Relaxed surfaces of ZrSc2Te4 (P21/m)

Miller indices refer to the conventional cell with roughly a = 7.0 Å, b = 4.0 Å, c = 13.9 Å, beta = 99.7°. A slab's termination, or an adsorbate's site, needn't be the most stable one. Unless it was free, the lattice is the bulk crystal's, which may come from another functional.

A (111) slab (16 Sc, 32 Te and 8 Zr atoms), relaxed in r2SCAN+rVV10:
56
Lattice="8.1814 0 0 -0.0504 14.3654 0 0 0 28.483" pbc="T T F"
Te 0.012 13.05 7.631
Te 3.961 13.315 7.774
Te 4.046 8.959 8.239
Sc 2.177 11.143 8.355
Te 0.027 9.17 8.651
Sc 2.073 7.283 9.429
Sc 6.086 7.3 9.393
Zr 1.783 14.122 9.539
Te 4.084 5.18 9.626
Te 8.145 5.267 9.634
Zr 6.278 13.953 9.588
Sc 6.132 3.4 10.528
Te 4.141 1.213 10.826
Te 8.166 1.43 10.909
Te 5.976 11.547 10.909
Te 2.072 11.865 11.155
Sc 0.002 9.872 11.552
Te 2.138 8.039 12.129
Te 6.108 7.972 12.098
Zr 7.84 13.241 12.375
Sc 4.075 5.916 12.52
Sc 0.084 6.034 12.58
Zr 4.371 13.165 12.711
Te 2.027 3.985 13.101
Te 6.217 4.049 13.217
Sc 4.094 2.064 13.635
Te 4.078 10.657 14.183
Te 2.041 14.343 14.153
Te 6.267 0.29 14.3
Te 0.073 10.969 14.33
Sc 6.252 8.882 14.849
Te 4.128 6.897 15.266
Te 0.137 6.961 15.382
Zr 5.924 12.147 15.772
Sc 2.081 4.912 15.903
Sc 6.271 5.03 15.963
Zr 2.455 12.07 16.108
Te 0.026 2.907 16.354
Te 4.238 2.974 16.385
Sc 2.162 1.075 16.931
Te 0.041 13.446 17.328
Te 2.18 9.516 17.574
Te 4.32 13.764 17.574
Te 6.205 9.734 17.657
Sc 4.214 7.546 17.955
Te 2.2 5.679 18.849
Te 6.261 5.766 18.857
Zr 0.331 11.189 18.944
Zr 4.017 11.359 18.895
Sc 4.26 3.647 19.09
Sc 0.092 3.663 19.054
Te 2.137 1.776 19.832
Sc 8.118 14.168 20.128
Te 6.3 1.987 20.244
Te 6.334 11.997 20.709
Te 2.102 12.261 20.852

A (100) slab (8 Sc, 16 Te and 4 Zr atoms), relaxed in r2SCAN+rVV10:
28
Lattice="4.0339 0 0 0 13.7874 0 0 0 28.5517" pbc="T T F"
Te 1.008 8.063 7.541
Te 3.025 11.783 8.144
Sc 3.025 6.903 9.147
Sc 1.008 10.167 9.539
Zr 1.008 13.482 9.48
Te 3.025 1.763 9.75
Te 1.008 5.157 10.373
Te 3.025 8.82 11.209
Te 1.008 11.992 11.843
Sc 3.025 3.655 11.918
Zr 3.025 0.277 12.263
Sc 1.008 7.179 12.592
Te 1.008 2.128 13.43
Te 3.025 5.682 13.991
Te 1.008 9.315 14.56
Te 3.025 12.869 15.122
Sc 3.025 7.819 15.96
Zr 1.008 0.934 16.288
Sc 1.008 11.343 16.634
Te 3.025 3.006 16.709
Te 1.008 6.178 17.343
Te 3.025 9.841 18.179
Te 1.008 13.234 18.801
Sc 3.025 4.83 19.013
Zr 3.025 1.516 19.072
Sc 1.008 8.095 19.405
Te 1.008 3.215 20.407
Te 3.025 6.935 21.011

A (11-6) slab (24 Sc, 48 Te and 12 Zr atoms), relaxed in r2SCAN+rVV10:
84
Lattice="8.1814 0 0 2.3898 24.0968 0 0 0 27.0935" pbc="T T F"
Te 7.858 13.316 7.324
Te 8.422 18.826 7.297
Te 4.169 7.808 7.661
Te 8.299 7.702 7.89
Sc 8.418 16.057 8.027
Sc 8.23 10.603 8.109
Zr 5.994 6.058 8.92
Zr 2.339 6.118 9.08
Te 8.202 3.931 9.169
Te 6.487 22.054 9.304
Te 2.406 22.27 9.287
Te 4.199 3.936 9.35
Te 6.107 16.32 9.457
Te 2.427 16.381 9.55
Sc 6.648 19.233 9.506
Sc 2.076 19.252 9.477
Te 2.323 10.761 9.667
Sc 8.267 1.068 9.791
Sc 6.42 13.437 9.847
Te 6.209 10.497 10.046
Zr 3.887 8.441 10.526
Zr 8.604 8.791 10.721
Te 4.357 19.277 11.298
Sc 4.516 22.242 11.376
Sc 8.499 22.18 11.388
Te 6.082 1.016 11.455
Te 2.234 1.068 11.46
Sc 6.302 3.919 11.469
Te 6.281 6.904 11.561
Te 8.537 13.713 11.597
Te 8.436 19.236 11.63
Sc 4.305 16.327 11.735
Te 2.02 6.631 11.8
Te 4.324 13.404 11.91
Zr 1.962 11.474 12.461
Zr 6.708 11.736 12.716
Te 4.312 9.773 13.227
Sc 8.281 1.022 13.465
Te 8.342 9.519 13.55
Te 6.483 16.567 13.544
Sc 2.443 19.24 13.509
Te 2.42 22.17 13.505
Te 6.503 22.161 13.53
Sc 4.155 0.967 13.629
Te 4.224 3.916 13.588
Te 8.322 3.925 13.564
Sc 4.201 6.846 13.584
Te 2.332 16.313 13.866
Zr 8.117 14.35 14.378
Zr 4.681 14.612 14.632
Te 2.32 12.682 15.184
Te 4.624 19.455 15.293
Sc 2.339 9.759 15.359
Te 6.389 6.85 15.464
Te 6.288 12.373 15.496
Te 8.544 19.182 15.533
Te 2.02 0.921 15.634
Te 6.353 0.973 15.639
Sc 8.523 22.167 15.624
Sc 2.128 3.844 15.717
Sc 6.326 3.906 15.705
Te 2.287 6.809 15.796
Zr 6.221 17.295 16.372
Zr 2.757 17.645 16.567
Te 8.616 15.589 17.047
Sc 8.405 12.649 17.247
Sc 4.168 0.921 17.302
Te 4.32 15.325 17.426
Te 4.217 9.705 17.544
Sc 4.567 6.834 17.616
Sc 8.177 6.853 17.587
Te 8.719 9.766 17.636
Te 2.444 22.15 17.743
Te 4.238 3.816 17.807
Te 8.338 4.032 17.789
Te 6.623 22.155 17.924
Zr 4.304 19.968 18.013
Zr 8.831 20.028 18.174
Sc 6.595 15.483 18.984
Sc 6.407 10.029 19.067
Te 6.526 18.384 19.203
Te 2.475 18.278 19.432
Te 6.403 7.26 19.796
Te 6.967 12.77 19.77

A (10-1) slab (8 Sc, 16 Te and 4 Zr atoms), relaxed in r2SCAN+rVV10:
28
Lattice="4.0339 0 0 0 14.401 0 0 0 28.4079" pbc="T T F"
Te 3.025 11.402 7.493
Te 3.025 7.272 7.978
Sc 1.008 9.375 8.164
Sc 1.008 5.639 9.405
Zr 1.008 12.271 9.513
Te 3.025 3.659 9.655
Te 3.025 14.006 10.685
Te 1.008 9.796 10.91
Te 1.008 6.345 12.109
Zr 3.025 11.476 12.157
Sc 3.025 4.283 12.47
Te 1.008 2.251 13.049
Sc 3.025 0.157 13.483
Te 1.008 12.518 14.102
Te 3.025 9.206 14.306
Sc 1.008 7.165 14.925
Te 3.025 5.071 15.359
Sc 1.008 3.04 15.938
Te 3.025 0.978 16.299
Zr 1.008 10.248 16.251
Te 3.025 11.927 17.498
Te 1.008 7.718 17.722
Te 1.008 3.663 18.753
Zr 3.025 9.453 18.895
Sc 3.025 1.683 19.003
Sc 3.025 12.349 20.244
Te 1.008 0.051 20.43
Te 1.008 10.322 20.915

A (114) slab (20 Sc, 40 Te and 10 Zr atoms), relaxed in r2SCAN+rVV10 with the first 28 atoms held:
70
Lattice="8.1814 0 0 -2.2649 20.3826 0 0 0 27.4664" pbc="T T F"
Sc 1.832 16.745 11.441
Te -0.272 18.738 11.88
Te 3.864 18.75 11.933
Te 1.874 8.042 12.179
Sc 4.064 0.35 12.394
Zr 5.75 5.355 12.469
Te 6.042 8.237 12.462
Te 1.913 2.228 12.665
Zr 2.206 5.109 12.658
Sc 3.892 10.114 12.733
Te 6.081 2.422 12.948
Te 1.826 12.097 13.194
Te 5.963 12.109 13.247
Sc 3.859 14.102 13.686
Sc -0.157 14.129 13.78
Te 5.92 16.122 14.22
Te 1.875 16.134 14.273
Te -0.115 5.426 14.518
Sc -0.19 18.117 14.734
Zr 3.761 2.739 14.808
Te 4.053 5.621 14.801
Zr 0.217 2.493 14.998
Te 5.841 19.994 15.005
Sc 1.903 7.498 15.072
Te 1.828 20.188 15.288
Te -0.162 9.481 15.533
Te 3.974 9.493 15.586
Sc 1.87 11.486 16.025
Te 6.324 13.162 7.486
Te 5.983 7.592 7.764
Zr 6.055 10.362 8.299
Sc -0.523 15.496 8.354
Te 1.638 17.429 8.421
Te 5.739 17.473 8.425
Te 7.991 1.032 9.03
Sc -0.387 19.418 9.19
Sc 3.727 19.386 9.216
Te 3.974 1.028 9.45
Te 3.796 10.704 9.886
Te -0.076 10.68 10.066
Sc 6.087 2.916 10.163
Zr 4.406 7.816 10.225
Zr -0.665 7.874 10.196
Te 3.938 4.913 10.252
Sc 5.921 12.745 10.387
Te -0.116 5.033 10.56
Te 3.809 14.708 10.811
Te -0.17 14.688 10.951
Sc 5.837 16.684 11.342
Sc 6.047 11.547 16.125
Te 3.872 13.543 16.515
Te -0.107 13.523 16.656
Te 6.083 2.816 16.907
Sc 5.962 15.485 17.08
Zr 1.561 0.032 17.242
Te 2.029 2.935 17.215
Sc -0.12 4.932 17.303
Zr 4.367 20.357 17.27
Te 3.778 17.551 17.4
Te -0.094 17.526 17.58
Te 1.993 6.82 18.016
Sc -0.025 8.844 18.25
Sc 4.089 8.813 18.276
Te 6.158 6.816 18.436
Te 2.064 10.802 19.045
Te 6.144 10.758 19.041
Sc 4.225 12.735 19.113
Zr 5.828 17.869 19.167
Te -0.016 0.257 19.702
Te 5.56 15.069 19.98

A (101) slab (8 Sc, 16 Te and 4 Zr atoms), relaxed in r2SCAN+rVV10:
28
Lattice="4.0339 0 0 0 16.5568 0 0 0 25.7178" pbc="T T F"
Te 1.008 4.799 7.511
Te 3.025 1.193 8.246
Te 3.025 13.617 8.364
Zr 1.008 15.734 8.846
Sc 1.008 7.126 9.008
Te 1.008 9.933 9.302
Sc 3.025 3.855 9.362
Sc 1.008 12.713 10.312
Te 3.025 6.457 10.782
Zr 3.025 0.858 11.161
Sc 3.025 9.337 11.374
Te 1.008 3.03 11.45
Te 1.008 15.349 11.604
Te 3.025 12.059 12.331
Te 1.008 8.566 13.387
Te 3.025 5.275 14.114
Te 3.025 1.037 14.268
Sc 1.008 11.287 14.344
Zr 1.008 3.21 14.557
Te 1.008 14.168 14.936
Sc 3.025 7.911 15.406
Sc 1.008 0.213 16.356
Te 3.025 10.692 16.416
Sc 3.025 13.499 16.71
Zr 3.025 4.891 16.872
Te 1.008 7.007 17.354
Te 1.008 2.875 17.472
Te 3.025 15.825 18.206

A (11-4) slab (20 Sc, 40 Te and 10 Zr atoms), relaxed in r2SCAN+rVV10:
70
Lattice="8.1814 0 0 -1.8138 18.723 0 0 0 28.7599" pbc="T T F"
Te 6.859 10.512 7.157
Sc 6.54 12.948 8.327
Te 6.539 15.929 8.349
Te 4.256 7.024 8.794
Te 0.183 6.85 8.893
Te 0.09 2.869 9.381
Sc -1.665 18.672 9.449
Te 4.284 2.899 9.509
Sc -0.055 9.769 9.51
Zr 6.113 5.052 9.59
Zr 2.379 5.071 9.702
Te 4.337 12.642 9.965
Te 0.441 12.595 10.133
Sc 4.718 15.389 10.648
Sc 0.133 15.454 10.639
Te 4.301 18.242 11.019
Te 0.482 18.3 11.059
Te 2.295 9.455 11.204
Sc 6.331 2.374 11.629
Zr 3.942 7.114 11.735
Te 6.312 9.172 11.671
Zr 0.528 7.255 11.852
Sc 6.361 12.124 11.972
Te 6.357 5.305 12.339
Te 2.388 14.993 12.379
Te 2.137 4.98 12.464
Te 6.579 14.953 12.736
Sc -1.691 17.879 13.058
Sc 2.371 17.785 13.178
Te 4.174 1.945 13.596
Te 0.163 1.983 13.628
Te 0.286 11.761 14.006
Zr 2.167 9.47 14.07
Te 4.296 11.665 14.058
Sc 4.319 4.747 14.311
Sc 4.313 14.57 14.449
Te 4.336 7.652 14.702
Zr 6.466 9.847 14.69
Te 0.165 7.556 14.754
Te 0.288 17.335 15.132
Te 4.459 17.372 15.164
Sc 6.262 1.532 15.582
Sc 2.142 1.438 15.702
Te 2.054 4.364 16.024
Te 6.495 14.337 16.296
Te 6.244 4.324 16.381
Te 2.276 14.013 16.421
Sc 2.271 7.194 16.788
Zr -0.077 12.062 16.908
Zr 4.691 12.204 17.025
Te 2.321 10.145 17.089
Sc 2.301 16.943 17.131
Te 6.337 9.862 17.556
Te -0.031 1.017 17.701
Te 4.332 1.076 17.741
Sc 0.318 3.864 18.121
Sc 3.915 3.929 18.112
Te 0.01 6.722 18.627
Te 4.296 6.675 18.795
Zr 6.253 14.246 19.058
Zr 2.519 14.265 19.17
Sc 2.116 0.645 19.311
Sc 0.506 9.548 19.25
Te 4.349 16.419 19.251
Te 0.361 16.448 19.379
Te 0.268 12.467 19.867
Te 4.376 12.293 19.966
Te 2.093 3.388 20.411
Sc 2.093 6.369 20.433
Te 1.774 8.806 21.603

A (001) slab (8 Sc, 16 Te and 4 Zr atoms), relaxed in r2SCAN+rVV10 with the first 10 atoms held:
28
Lattice="7.1178 0 0 0 8.0678 0 0 0 28.5867" pbc="T T F"
Te 4.128 1.008 12.467
Te 4.128 5.042 12.467
Te 0.658 3.025 12.807
Te 0.658 7.059 12.807
Sc 5.304 3.025 14.261
Sc 5.304 7.059 14.261
Te 2.93 3.025 15.926
Te 2.93 7.059 15.926
Te 6.542 1.008 15.974
Te 6.542 5.042 15.974
Sc 1.888 1.008 7.966
Te 6.426 1.008 8.906
Te 6.538 5.042 8.938
Te 3.039 3.098 9.3
Te 3.039 6.987 9.3
Zr 1.497 1.008 10.905
Zr 5.656 3.047 10.855
Zr 1.465 5.042 10.902
Zr 5.656 7.037 10.855
Sc 4.053 1.008 17.622
Sc 4.175 5.042 17.623
Sc 0.657 2.983 17.732
Sc 0.657 7.102 17.732
Te 1.798 1.008 19.423
Te 5.298 2.918 19.413
Te 5.298 7.166 19.413
Te 1.941 5.042 19.451
Sc 6.564 5.042 20.405

A (10-3) slab (12 Sc, 24 Te and 6 Zr atoms), relaxed in r2SCAN+rVV10:
42
Lattice="4.0339 0 0 0 23.3657 0 0 0 26.7535" pbc="T T F"
Te 3.025 5.762 7.333
Te 1.008 16.388 7.916
Te 1.008 21.856 7.901
Sc 1.008 7.525 8.29
Te 3.025 9.713 8.328
Zr 1.008 19.049 8.803
Sc 3.025 0.173 9.061
Te 1.008 2.365 9.271
Sc 1.008 11.334 9.705
Sc 3.025 4.501 9.942
Zr 3.025 16.576 10.01
Te 3.025 13.403 10.301
Te 3.025 19.397 10.718
Te 1.008 6.448 10.84
Te 3.025 22.873 11.756
Sc 1.008 1.541 12.187
Te 1.008 10.097 12.185
Te 1.008 16.071 12.244
Zr 1.008 12.978 12.546
Te 3.025 3.576 12.753
Sc 3.025 17.993 13.187
Sc 1.008 5.576 13.567
Te 1.008 19.993 14.001
Zr 3.025 10.59 14.208
Te 3.025 7.498 14.51
Te 3.025 13.472 14.569
Sc 3.025 22.027 14.567
Te 1.008 0.695 14.997
Te 3.025 17.12 15.913
Te 1.008 4.171 16.035
Te 1.008 10.165 16.453
Zr 1.008 6.992 16.743
Sc 1.008 19.068 16.811
Sc 3.025 12.234 17.049
Te 3.025 21.203 17.482
Sc 1.008 0.03 17.692
Zr 3.025 4.519 17.951
Te 1.008 13.855 18.426
Sc 3.025 16.043 18.463
Te 3.025 7.18 18.838
Te 3.025 1.712 18.853
Te 1.008 17.807 19.42

A (201) slab (16 Sc, 32 Te and 8 Zr atoms), relaxed in r2SCAN+rVV10:
56
Lattice="4.0339 0 0 0 29.6273 0 0 0 29.0117" pbc="T T F"
Te 3.025 10.899 7.559
Te 1.008 7.123 7.828
Te 3.025 14.946 8.231
Te 1.008 18.59 8.188
Zr 1.008 12.866 8.464
Sc 1.008 9.638 9.28
Sc 3.025 6.361 9.657
Sc 3.025 17.325 9.836
Sc 1.008 20.571 10.111
Te 3.025 27.011 10.725
Te 1.008 23.257 10.938
Zr 3.025 14.055 11.025
Te 1.008 11.944 11.103
Te 1.008 4.932 11.248
Te 3.025 8.705 11.22
Te 3.025 1.446 11.418
Zr 1.008 28.987 11.607
Te 1.008 16.117 11.736
Te 3.025 19.576 11.729
Sc 1.008 25.758 12.474
Sc 1.008 7.422 12.942
Sc 3.025 22.274 12.861
Sc 3.025 3.803 13.09
Te 3.025 13.574 14.103
Zr 3.025 0.579 14.211
Te 1.008 28.095 14.243
Te 3.025 24.746 14.333
Te 1.008 9.96 14.373
Te 3.025 6.272 14.639
Te 1.008 21.113 14.678
Zr 1.008 15.653 14.801
Te 3.025 17.764 14.769
Te 1.008 2.658 14.908
Sc 1.008 12.429 15.921
Sc 3.025 8.81 16.07
Sc 1.008 23.585 16.151
Sc 3.025 20.101 16.538
Te 3.025 0.115 17.276
Te 1.008 26.283 17.283
Zr 3.025 16.872 17.404
Te 1.008 14.786 17.594
Te 1.008 7.527 17.792
Te 3.025 11.3 17.764
Te 3.025 4.288 17.908
Zr 1.008 2.177 17.987
Te 3.025 22.602 18.074
Te 1.008 18.848 18.286
Sc 3.025 25.289 18.9
Sc 1.008 28.534 19.176
Sc 1.008 9.871 19.354
Sc 3.025 6.594 19.731
Zr 3.025 3.366 20.548
Te 1.008 1.286 20.781
Te 3.025 27.27 20.824
Te 3.025 9.108 21.183
Te 1.008 5.333 21.453

A (113) slab (16 Sc, 32 Te and 8 Zr atoms), relaxed in r2SCAN+rVV10 with the first 19 atoms held:
56
Lattice="8.1814 0 0 3.9275 17.9199 0 0 0 26.282" pbc="T T F"
Te 1.874 7.313 11.964
Te 6.042 7.542 12.219
Sc 3.892 9.439 12.242
Te 10.008 11.465 12.441
Te 5.963 11.484 12.492
Zr 5.75 4.686 12.602
Sc 3.859 13.517 12.667
Zr 2.206 4.467 12.822
Sc 8.025 13.556 12.757
Te 5.92 15.589 12.932
Te 10.057 15.608 12.983
Te 1.913 1.611 13.205
Sc 7.991 17.634 13.181
Te 6.081 1.841 13.46
Te 8.067 5.024 14.624
Te 4.053 5.254 14.88
Sc 1.903 7.15 14.903
Te 8.019 9.176 15.102
Te 3.974 9.196 15.153
Te 5.809 5.686 7.848
Zr 5.834 8.416 7.939
Te 8.025 9.683 9.02
Te 3.782 9.637 9.329
Te 3.907 13.768 9.661
Te 7.925 13.84 9.698
Sc 5.961 11.693 9.756
Te 11.998 17.838 9.752
Zr 7.461 6.89 9.977
Zr 4.302 6.733 10.172
Sc 10.043 15.803 10.195
Sc 5.864 15.861 10.168
Te 7.996 17.85 10.164
Te 3.933 3.826 10.541
Sc 6.147 1.912 10.639
Te 8.073 4.123 10.764
Zr 3.82 2.334 15.362
Sc 10.025 11.241 15.389
Sc 6.028 11.292 15.438
Zr 8.361 2.147 15.473
Te 3.859 13.315 15.523
Te 8.058 13.34 15.673
Te 11.964 17.27 15.808
Sc 5.931 15.318 15.866
Te 8.047 17.373 16.076
Te 6.119 2.778 17.29
Sc 7.954 4.92 17.452
Zr 1.837 0.055 17.553
Te 1.969 2.912 17.633
Te 1.955 6.861 17.909
Sc 4.057 8.891 17.906
Sc 8.129 8.915 17.879
Sc 4.208 12.884 18.21
Te 6.119 6.945 18.364
Te 6.122 10.911 18.429
Te 10.217 10.958 18.424
Te 5.523 15.319 18.788
